Relaxed structures from a DFT study of the etch step *NH + HBr(g) → Br (on 1 Si) + *NH-H (HBr splitting its H-Br bond; once the site has reacted with 1 HBr) on bare β-Si3N4(0001)

They can include metastable forms, forms that only their symmetry keeps from distorting, and reference structures, such as a clean host or a free molecule. Many lattices were held, and may come from another functional. Learned potentials proposed many of the starting structures, and made any amorphous part.

A slab (1 Br, 19 H, 60 N and 45 Si atoms), relaxed in r2SCAN+rVV10 with the first 60 atoms held:
125
Lattice="13.1581 0 0 -6.5791 11.3953 0 0 0 22.5" pbc="T T F"
H 10.907 0.976 6
H 6.859 1.361 6
H 1.971 1.461 6
H 4.328 4.775 6
H 0.28 5.159 6
H 8.55 5.26 6
H -2.251 8.573 6
H 6.859 8.958 6
H 1.971 9.058 6
H 4.546 1.866 6.36
H -0.657 2.727 6.36
H 9.269 3.005 6.359
H -2.033 5.664 6.36
H 5.922 6.525 6.36
H 2.689 6.803 6.359
H 4.546 9.463 6.36
H -0.657 10.323 6.36
H -3.89 10.602 6.359
N 8.772 0 7.197
Si 10.487 0.212 7.197
Si 7.731 1.379 7.197
Si 1.52 2.207 7.197
N -0.203 2.392 7.197
N 4.609 2.426 7.197
N 8.752 2.779 7.197
N 2.193 3.798 7.197
Si 3.908 4.011 7.197
Si 1.152 5.177 7.197
Si 8.099 6.006 7.197
N -1.97 6.225 7.197
N 6.376 6.191 7.197
N 2.173 6.577 7.197
N -4.386 7.597 7.197
Si -2.672 7.809 7.197
Si 7.731 8.975 7.197
Si 1.52 9.804 7.197
N -0.203 9.989 7.197
N 4.609 10.023 7.197
N -4.406 10.375 7.197
N 4.386 0 8.649
N 10.985 1.02 8.649
N 1.97 1.372 8.649
N 6.783 1.406 8.649
Si 5.059 1.591 8.649
Si -1.152 2.42 8.649
Si 9.251 3.586 8.649
N -2.193 3.799 8.649
N 4.406 4.818 8.649
N 0.203 5.205 8.649
N 8.549 5.171 8.649
Si -1.52 5.389 8.649
Si 5.427 6.218 8.649
Si 2.672 7.384 8.649
N 4.386 7.597 8.649
N -2.173 8.617 8.649
N 1.97 8.969 8.649
N 6.782 9.003 8.649
Si 5.059 9.188 8.649
Si -1.152 10.017 8.649
Si -3.908 11.183 8.649
Si 10.501 0.184 10.071
Si 7.752 1.393 10.067
Si 1.485 2.209 10.072
N -0.234 2.36 10.111
N 4.648 2.413 10.11
N 8.734 2.819 10.108
N 2.194 3.797 10.12
Si 3.924 3.983 10.072
Si 1.169 5.206 10.072
Si 8.063 6.007 10.07
N -1.922 6.217 10.113
N 6.343 6.157 10.113
N 2.158 6.62 10.108
N -4.385 7.598 10.114
Si -2.658 7.776 10.066
Si 7.746 9.002 10.071
Si 1.502 9.786 10.125
N -0.228 9.953 10.114
N 4.651 10.012 10.111
N -4.416 10.415 10.112
N 2.197 11.382 10.117
N 10.896 1.039 11.533
N 6.813 1.319 11.533
N 2.009 1.427 11.542
N 4.337 4.809 11.546
N 0.231 5.113 11.54
N 8.601 5.248 11.54
N -2.252 8.627 11.54
N 6.818 8.928 11.544
N 4.38 0.005 11.601
Si 5.092 1.588 11.629
Si -1.183 2.407 11.63
Si 9.243 3.617 11.631
N 10.958 3.801 11.583
Si -1.496 5.371 11.633
Si 5.396 6.204 11.637
Si 2.67 7.398 11.637
N 4.385 7.6 11.58
N 1.946 8.999 11.623
Si 5.08 9.18 11.634
Si -1.193 10.019 11.566
Si -3.917 11.207 11.633
Si 7.984 1.465 12.755
Si 1.316 2.327 12.798
Si 3.869 3.756 12.794
Si 1.379 5.208 12.784
Si 7.899 6.151 12.79
Si -2.721 7.556 12.775
Si -5.205 9.061 12.792
Si 3.859 11.383 12.785
N -0.264 2.373 13.039
N 4.653 2.382 13.044
N 8.734 2.851 13.03
N -1.93 6.193 13.036
N 6.321 6.182 13.042
N 2.264 6.511 13
N -0.222 9.986 12.982
N 4.656 10.014 13.022
N -4.381 10.412 13.043
Si 1.468 9.787 13.097
N 8.773 0.022 13.215
N 2.192 3.748 13.262
N 8.767 7.592 13.252
H -0.69 10.378 13.794
Br 1.923 8.887 15.042

A slab (2 Br, 20 H, 60 N and 45 Si atoms), relaxed in r2SCAN+rVV10 with the first 60 atoms held:
127
Lattice="13.1581 0 0 -6.5791 11.3953 0 0 0 25" pbc="T T F"
H 10.907 0.976 6
H 6.859 1.361 6
H 1.971 1.461 6
H 4.328 4.775 6
H 0.28 5.159 6
H 8.55 5.26 6
H -2.251 8.573 6
H 6.859 8.958 6
H 1.971 9.058 6
H 4.546 1.866 6.36
H -0.657 2.727 6.36
H 9.269 3.005 6.359
H -2.033 5.664 6.36
H 5.922 6.525 6.36
H 2.689 6.803 6.359
H 4.546 9.463 6.36
H -0.657 10.323 6.36
H -3.89 10.602 6.359
N 8.772 0 7.197
Si 10.487 0.212 7.197
Si 7.731 1.379 7.197
Si 1.52 2.207 7.197
N -0.203 2.392 7.197
N 4.609 2.426 7.197
N 8.752 2.779 7.197
N 2.193 3.798 7.197
Si 3.908 4.011 7.197
Si 1.152 5.177 7.197
Si 8.099 6.006 7.197
N -1.97 6.225 7.197
N 6.376 6.191 7.197
N 2.173 6.577 7.197
N -4.386 7.597 7.197
Si -2.672 7.809 7.197
Si 7.731 8.975 7.197
Si 1.52 9.804 7.197
N -0.203 9.989 7.197
N 4.609 10.023 7.197
N -4.406 10.375 7.197
N 4.386 0 8.649
N 10.985 1.02 8.649
N 1.97 1.372 8.649
N 6.783 1.406 8.649
Si 5.059 1.591 8.649
Si -1.152 2.42 8.649
Si 9.251 3.586 8.649
N -2.193 3.799 8.649
N 4.406 4.818 8.649
N 0.203 5.205 8.649
N 8.549 5.171 8.649
Si -1.52 5.389 8.649
Si 5.427 6.218 8.649
Si 2.672 7.384 8.649
N 4.386 7.597 8.649
N -2.173 8.617 8.649
N 1.97 8.969 8.649
N 6.782 9.003 8.649
Si 5.059 9.188 8.649
Si -1.152 10.017 8.649
Si -3.908 11.183 8.649
Si 10.494 0.187 10.067
Si 7.745 1.398 10.091
Si 1.484 2.208 10.071
N -0.232 2.363 10.11
N 4.637 2.412 10.109
N 8.734 2.818 10.107
N 2.192 3.797 10.125
Si 3.92 3.985 10.067
Si 1.168 5.207 10.072
Si 8.065 6.004 10.07
N -1.923 6.219 10.11
N 6.344 6.155 10.114
N 2.161 6.618 10.108
N 8.77 7.598 10.115
Si -2.662 7.776 10.063
Si 7.744 9.001 10.072
Si 1.504 9.789 10.122
N -0.229 9.952 10.113
N 4.648 10.013 10.108
N -4.418 10.416 10.114
N 2.191 11.383 10.119
N 10.9 1.044 11.522
N 2.007 1.428 11.546
N 4.333 4.815 11.539
N 0.228 5.121 11.538
N 8.609 5.244 11.534
N -2.261 8.627 11.538
N 6.815 8.927 11.544
N 4.377 0.001 11.611
N 6.802 1.337 11.555
Si 5.086 1.585 11.616
Si -1.186 2.409 11.625
Si 9.246 3.601 11.633
N -2.196 3.803 11.576
Si -1.501 5.371 11.629
Si 5.401 6.206 11.635
Si 2.674 7.399 11.635
N 4.388 7.601 11.583
N 1.954 8.998 11.616
Si 5.075 9.187 11.633
Si -1.194 10.011 11.562
Si -3.922 11.204 11.636
Si 1.307 2.331 12.796
Si 3.844 3.775 12.781
Si 1.366 5.221 12.785
Si 7.903 6.136 12.786
Si -2.726 7.552 12.77
Si -5.207 9.053 12.79
Si 3.839 11.392 12.764
Si 7.891 1.493 12.877
N -0.271 2.38 13.04
N 4.62 2.392 13.03
N 8.727 2.861 13.026
N -1.928 6.194 13.036
N 6.324 6.17 13.042
N 2.265 6.516 13.005
N -0.218 9.945 12.971
N 4.643 10.027 13.014
N -4.384 10.405 13.046
Si 1.478 9.801 13.08
N 8.767 0.031 13.199
N 2.177 3.758 13.266
N 8.764 7.584 13.253
H -0.691 10.306 13.793
Br 6.398 1.434 14.939
Br 1.909 8.918 15.057
H 7.466 0.827 15.702

A slab (2 Br, 20 H, 60 N and 45 Si atoms), relaxed in r2SCAN+rVV10 with the first 60 atoms held:
127
Lattice="13.1581 0 0 -6.5791 11.3953 0 0 0 25" pbc="T T F"
H 10.907 0.976 6
H 6.859 1.361 6
H 1.971 1.461 6
H 4.328 4.775 6
H 0.28 5.159 6
H 8.55 5.26 6
H -2.251 8.573 6
H 6.859 8.958 6
H 1.971 9.058 6
H 4.546 1.866 6.36
H -0.657 2.727 6.36
H 9.269 3.005 6.359
H -2.033 5.664 6.36
H 5.922 6.525 6.36
H 2.689 6.803 6.359
H 4.546 9.463 6.36
H -0.657 10.323 6.36
H -3.89 10.602 6.359
N 8.772 0 7.197
Si 10.487 0.212 7.197
Si 7.731 1.379 7.197
Si 1.52 2.207 7.197
N -0.203 2.392 7.197
N 4.609 2.426 7.197
N 8.752 2.779 7.197
N 2.193 3.798 7.197
Si 3.908 4.011 7.197
Si 1.152 5.177 7.197
Si 8.099 6.006 7.197
N -1.97 6.225 7.197
N 6.376 6.191 7.197
N 2.173 6.577 7.197
N -4.386 7.597 7.197
Si -2.672 7.809 7.197
Si 7.731 8.975 7.197
Si 1.52 9.804 7.197
N -0.203 9.989 7.197
N 4.609 10.023 7.197
N -4.406 10.375 7.197
N 4.386 0 8.649
N 10.985 1.02 8.649
N 1.97 1.372 8.649
N 6.783 1.406 8.649
Si 5.059 1.591 8.649
Si -1.152 2.42 8.649
Si 9.251 3.586 8.649
N -2.193 3.799 8.649
N 4.406 4.818 8.649
N 0.203 5.205 8.649
N 8.549 5.171 8.649
Si -1.52 5.389 8.649
Si 5.427 6.218 8.649
Si 2.672 7.384 8.649
N 4.386 7.597 8.649
N -2.173 8.617 8.649
N 1.97 8.969 8.649
N 6.782 9.003 8.649
Si 5.059 9.188 8.649
Si -1.152 10.017 8.649
Si -3.908 11.183 8.649
Si 10.503 0.182 10.071
Si 7.752 1.397 10.066
Si 1.487 2.21 10.07
N -0.232 2.357 10.11
N 4.652 2.418 10.109
N 8.739 2.816 10.107
N 2.197 3.798 10.119
Si 3.925 3.986 10.072
Si 1.167 5.202 10.07
Si 8.072 6.013 10.069
N -1.922 6.217 10.11
N 6.348 6.158 10.11
N 2.157 6.619 10.108
N -4.381 7.605 10.123
Si -2.647 7.781 10.098
Si 7.747 9.002 10.071
Si 1.5 9.789 10.116
N -0.225 9.962 10.102
N 4.648 10.007 10.114
N -4.416 10.418 10.113
N 2.197 11.383 10.128
N 10.909 1.03 11.535
N 6.818 1.338 11.536
N 2.009 1.434 11.542
N 4.338 4.812 11.548
N 0.23 5.101 11.53
N 8.61 5.244 11.531
N 6.816 8.934 11.545
Si -1.203 10.032 11.541
N 4.375 0.019 11.594
Si 5.092 1.598 11.626
Si -1.179 2.409 11.627
Si 9.251 3.622 11.625
N 10.963 3.794 11.571
Si -1.506 5.374 11.631
Si 5.411 6.201 11.637
Si 2.671 7.389 11.636
N 4.385 7.593 11.584
N -2.218 8.624 11.576
N 1.942 8.994 11.617
Si 5.081 9.171 11.636
Si -3.923 11.211 11.633
Si 7.993 1.478 12.753
Si 1.313 2.331 12.797
Si 3.865 3.759 12.792
Si 1.366 5.21 12.777
Si 7.93 6.17 12.775
Si -5.185 9.046 12.781
Si 3.874 11.386 12.789
Si -2.618 7.623 12.932
N -0.199 10.098 12.929
N -0.266 2.367 13.043
N 4.651 2.384 13.047
N 8.759 2.852 13.033
N -1.89 6.192 13.026
N 6.349 6.185 13.03
N 2.246 6.519 13.007
Si 1.467 9.831 13.045
N 4.616 9.988 13.031
N -4.393 10.417 13.04
N 8.788 0.033 13.241
N -4.366 7.594 13.244
N 2.188 3.754 13.263
H -0.631 10.643 13.668
H -0.538 8.545 15.023
Br 1.681 8.839 15.048
Br -2.025 8.686 15.109

A slab (2 Br, 20 H, 60 N and 45 Si atoms), relaxed in r2SCAN+rVV10 with the first 60 atoms held:
127
Lattice="13.1581 0 0 -6.5791 11.3953 0 0 0 25" pbc="T T F"
H 10.907 0.976 6
H 6.859 1.361 6
H 1.971 1.461 6
H 4.328 4.775 6
H 0.28 5.159 6
H 8.55 5.26 6
H -2.251 8.573 6
H 6.859 8.958 6
H 1.971 9.058 6
H 4.546 1.866 6.36
H -0.657 2.727 6.36
H 9.269 3.005 6.359
H -2.033 5.664 6.36
H 5.922 6.525 6.36
H 2.689 6.803 6.359
H 4.546 9.463 6.36
H -0.657 10.323 6.36
H -3.89 10.602 6.359
N 8.772 0 7.197
Si 10.487 0.212 7.197
Si 7.731 1.379 7.197
Si 1.52 2.207 7.197
N -0.203 2.392 7.197
N 4.609 2.426 7.197
N 8.752 2.779 7.197
N 2.193 3.798 7.197
Si 3.908 4.011 7.197
Si 1.152 5.177 7.197
Si 8.099 6.006 7.197
N -1.97 6.225 7.197
N 6.376 6.191 7.197
N 2.173 6.577 7.197
N -4.386 7.597 7.197
Si -2.672 7.809 7.197
Si 7.731 8.975 7.197
Si 1.52 9.804 7.197
N -0.203 9.989 7.197
N 4.609 10.023 7.197
N -4.406 10.375 7.197
N 4.386 0 8.649
N 10.985 1.02 8.649
N 1.97 1.372 8.649
N 6.783 1.406 8.649
Si 5.059 1.591 8.649
Si -1.152 2.42 8.649
Si 9.251 3.586 8.649
N -2.193 3.799 8.649
N 4.406 4.818 8.649
N 0.203 5.205 8.649
N 8.549 5.171 8.649
Si -1.52 5.389 8.649
Si 5.427 6.218 8.649
Si 2.672 7.384 8.649
N 4.386 7.597 8.649
N -2.173 8.617 8.649
N 1.97 8.969 8.649
N 6.782 9.003 8.649
Si 5.059 9.188 8.649
Si -1.152 10.017 8.649
Si -3.908 11.183 8.649
Si 10.505 0.182 10.066
Si 7.752 1.39 10.067
Si 1.491 2.213 10.068
N -0.225 2.361 10.103
N 4.655 2.418 10.111
N 8.729 2.813 10.109
N 2.195 3.8 10.114
Si 3.92 3.988 10.07
Si 1.16 5.2 10.073
Si 8.076 6.023 10.065
N -1.922 6.219 10.106
N 6.349 6.162 10.106
N 2.152 6.618 10.104
N -4.377 7.616 10.123
Si -2.64 7.783 10.124
Si 7.745 9.005 10.076
Si 1.509 9.787 10.115
N -0.221 9.973 10.113
N 4.639 10.006 10.109
N -4.41 10.421 10.115
N 2.199 11.381 10.129
N 10.921 1.048 11.516
N 2.023 1.444 11.539
N 4.325 4.815 11.541
N 0.218 5.099 11.529
N 8.601 5.248 11.519
N 6.802 8.942 11.543
Si -1.234 10.02 11.513
N 4.384 0.019 11.625
N 6.816 1.297 11.553
Si 5.087 1.611 11.63
Si -1.17 2.428 11.613
Si 9.253 3.64 11.616
N 10.961 3.797 11.552
Si -1.524 5.386 11.636
Si 5.411 6.193 11.634
Si 2.675 7.369 11.629
N 4.384 7.587 11.582
N -2.19 8.609 11.619
N 1.947 8.986 11.612
Si 5.072 9.166 11.624
Si -3.935 11.212 11.641
Si 8.002 1.519 12.747
Si 10.476 0.039 12.783
Si 1.314 2.327 12.798
Si 3.858 3.771 12.793
Si 1.344 5.209 12.785
Si 7.916 6.17 12.766
Si -5.194 9.043 12.785
N -0.268 2.361 13.033
N 4.661 2.404 13.046
N 8.76 2.89 13.035
N 6.334 6.144 13.028
N -1.925 6.184 13.017
N 2.239 6.51 12.999
N 4.552 9.989 13.003
N -0.167 10.061 13.022
N -4.444 10.439 13.029
Si -2.616 7.646 13.074
Si 1.654 9.823 13.076
N 8.8 0.078 13.216
N 8.755 7.588 13.213
N 2.181 3.754 13.265
H -0.456 10.9 13.535
H -0.548 9.322 13.654
Br -2.124 8.681 15.025
Br 1.934 8.886 15.02

A slab (2 Br, 20 H, 60 N and 45 Si atoms), relaxed in r2SCAN+rVV10 with the first 60 atoms held:
127
Lattice="13.1581 0 0 -6.5791 11.3953 0 0 0 25" pbc="T T F"
H 10.907 0.976 6
H 6.859 1.361 6
H 1.971 1.461 6
H 4.328 4.775 6
H 0.28 5.159 6
H 8.55 5.26 6
H -2.251 8.573 6
H 6.859 8.958 6
H 1.971 9.058 6
H 4.546 1.866 6.36
H -0.657 2.727 6.36
H 9.269 3.005 6.359
H -2.033 5.664 6.36
H 5.922 6.525 6.36
H 2.689 6.803 6.359
H 4.546 9.463 6.36
H -0.657 10.323 6.36
H -3.89 10.602 6.359
N 8.772 0 7.197
Si 10.487 0.212 7.197
Si 7.731 1.379 7.197
Si 1.52 2.207 7.197
N -0.203 2.392 7.197
N 4.609 2.426 7.197
N 8.752 2.779 7.197
N 2.193 3.798 7.197
Si 3.908 4.011 7.197
Si 1.152 5.177 7.197
Si 8.099 6.006 7.197
N -1.97 6.225 7.197
N 6.376 6.191 7.197
N 2.173 6.577 7.197
N -4.386 7.597 7.197
Si -2.672 7.809 7.197
Si 7.731 8.975 7.197
Si 1.52 9.804 7.197
N -0.203 9.989 7.197
N 4.609 10.023 7.197
N -4.406 10.375 7.197
N 4.386 0 8.649
N 10.985 1.02 8.649
N 1.97 1.372 8.649
N 6.783 1.406 8.649
Si 5.059 1.591 8.649
Si -1.152 2.42 8.649
Si 9.251 3.586 8.649
N -2.193 3.799 8.649
N 4.406 4.818 8.649
N 0.203 5.205 8.649
N 8.549 5.171 8.649
Si -1.52 5.389 8.649
Si 5.427 6.218 8.649
Si 2.672 7.384 8.649
N 4.386 7.597 8.649
N -2.173 8.617 8.649
N 1.97 8.969 8.649
N 6.782 9.003 8.649
Si 5.059 9.188 8.649
Si -1.152 10.017 8.649
Si -3.908 11.183 8.649
Si 10.487 0.194 10.063
Si 7.73 1.403 10.128
Si 1.483 2.204 10.074
N -0.229 2.378 10.104
N 4.637 2.408 10.103
N 8.729 2.817 10.109
N 2.193 3.792 10.129
Si 3.921 3.98 10.07
Si 1.167 5.197 10.07
Si 8.066 6.004 10.073
N -1.924 6.224 10.109
N 6.346 6.162 10.113
N 2.156 6.613 10.101
N -4.385 7.605 10.129
Si -2.661 7.775 10.06
Si 7.739 9.006 10.075
Si 1.515 9.796 10.115
N -0.225 9.952 10.117
N 4.637 10.015 10.101
N -4.414 10.414 10.115
N 2.186 11.386 10.118
N 10.922 1.061 11.499
N 1.982 1.412 11.549
N 4.319 4.832 11.531
N 0.219 5.124 11.53
N 8.613 5.247 11.533
N 6.796 8.937 11.543
Si -1.228 10.024 11.514
N 6.79 1.317 11.601
Si 5.08 1.599 11.626
Si -1.179 2.429 11.618
Si 9.237 3.588 11.642
N -2.202 3.813 11.575
Si -1.505 5.374 11.627
Si 5.393 6.208 11.63
Si 2.672 7.379 11.622
N 4.38 7.603 11.578
N -2.237 8.616 11.554
N 1.946 8.981 11.603
Si 5.056 9.19 11.623
Si -3.936 11.201 11.644
N -2.206 11.393 11.621
Si 10.426 0.049 12.749
Si 1.306 2.337 12.803
Si 3.816 3.799 12.78
Si 1.343 5.225 12.787
Si 7.881 6.09 12.8
Si -2.776 7.526 12.759
Si 7.93 9.032 12.793
N -0.275 2.387 13.037
N 4.505 2.38 12.987
N 8.701 2.884 13.027
N -1.902 6.218 13.037
N 6.303 6.171 13.042
N 2.24 6.523 12.996
N -0.206 9.901 13.042
N 4.574 10.027 12.992
N -4.373 10.366 13.04
N 8.783 0.063 13.138
Si 7.791 1.538 13.05
Si 1.669 9.83 13.072
N 2.148 3.777 13.272
N 8.733 7.557 13.254
H -0.439 9.012 13.498
H -0.502 10.641 13.709
Br 6.612 1.249 14.95
Br 1.937 8.874 15.022
